Relaxed structures: PtSnSe

Films of PtSnSe with (100) faces were cut to different thicknesses. Each has the bulk's composition, and bare surfaces. The in-plane lattice was held at the bulk's, and all atoms relaxed.

PtSnSe (Pca21), relaxed in PBEsol:
{"group": "Pca2_1", "cell": {"a": 6.275, "b": 6.283, "c": 6.252}, "sites": [["Pt", "4a", 0.0037, 0.2416, 0], ["Se", "4a", 0.1224, 0.1278, 0.3771], ["Sn", "4a", 0.1229, 0.6265, 0.121]]}

The (100) surface of PtSnSe (Pca21), 6.3 Å film, relaxed in PBEsol:
12
Lattice="6.2834 0 0 0 6.2521 0 0 0 17.6796" pbc="T T F"
Se 0.699 0.864 6.507
Sn 3.834 2.231 7.012
Pt 1.492 3.07 7.355
Pt 4.864 0.031 7.598
Se 5.585 3.962 7.698
Sn 2.377 5.496 7.78
Sn 2.377 2.37 9.9
Se 5.585 0.836 9.981
Pt 4.864 3.157 10.082
Pt 1.492 6.196 10.324
Sn 3.834 5.357 10.667
Se 0.699 3.99 11.173

The (100) surface of PtSnSe (Pca21), 9.4 Å film, relaxed in PBEsol:
18
Lattice="6.2834 0 0 0 6.2521 0 0 0 20.8169" pbc="T T F"
Se 0.685 0.835 6.499
Sn 3.705 2.192 6.767
Pt 1.389 3.09 7.383
Pt 4.784 0.029 7.461
Se 5.426 3.92 7.807
Sn 2.294 5.517 7.959
Se 5.529 0.826 9.705
Sn 2.364 2.364 9.738
Pt 4.779 3.146 10.35
Pt 1.505 0.02 10.467
Se 0.754 3.952 11.112
Sn 3.92 5.49 11.079
Sn 3.99 2.391 12.858
Se 0.857 0.794 13.01
Pt 1.5 3.155 13.355
Pt 4.894 6.216 13.434
Sn 2.578 5.318 14.05
Se 5.599 3.961 14.318

The (100) surface of PtSnSe (Pca21), 12.5 Å film, relaxed in PBEsol:
24
Lattice="6.2834 0 0 0 6.2521 0 0 0 23.9543" pbc="T T F"
Se 0.732 0.798 6.484
Sn 3.737 2.157 6.751
Pt 1.43 3.067 7.388
Pt 4.826 6.246 7.43
Se 5.457 3.895 7.825
Sn 2.341 5.499 7.975
Se 5.559 0.824 9.674
Sn 2.416 2.365 9.727
Pt 4.827 3.18 10.359
Pt 1.555 0.025 10.452
Se 0.826 3.951 11.141
Sn 3.995 5.555 11.167
Se 0.826 0.825 12.813
Sn 3.995 2.429 12.788
Pt 1.555 3.151 13.502
Pt 4.827 0.054 13.595
Sn 2.416 5.491 14.227
Se 5.559 3.95 14.281
Sn 2.341 2.373 15.98
Se 5.457 0.769 16.13
Pt 4.826 3.12 16.524
Pt 1.43 6.193 16.567
Sn 3.737 5.283 17.203
Se 0.732 3.924 17.47
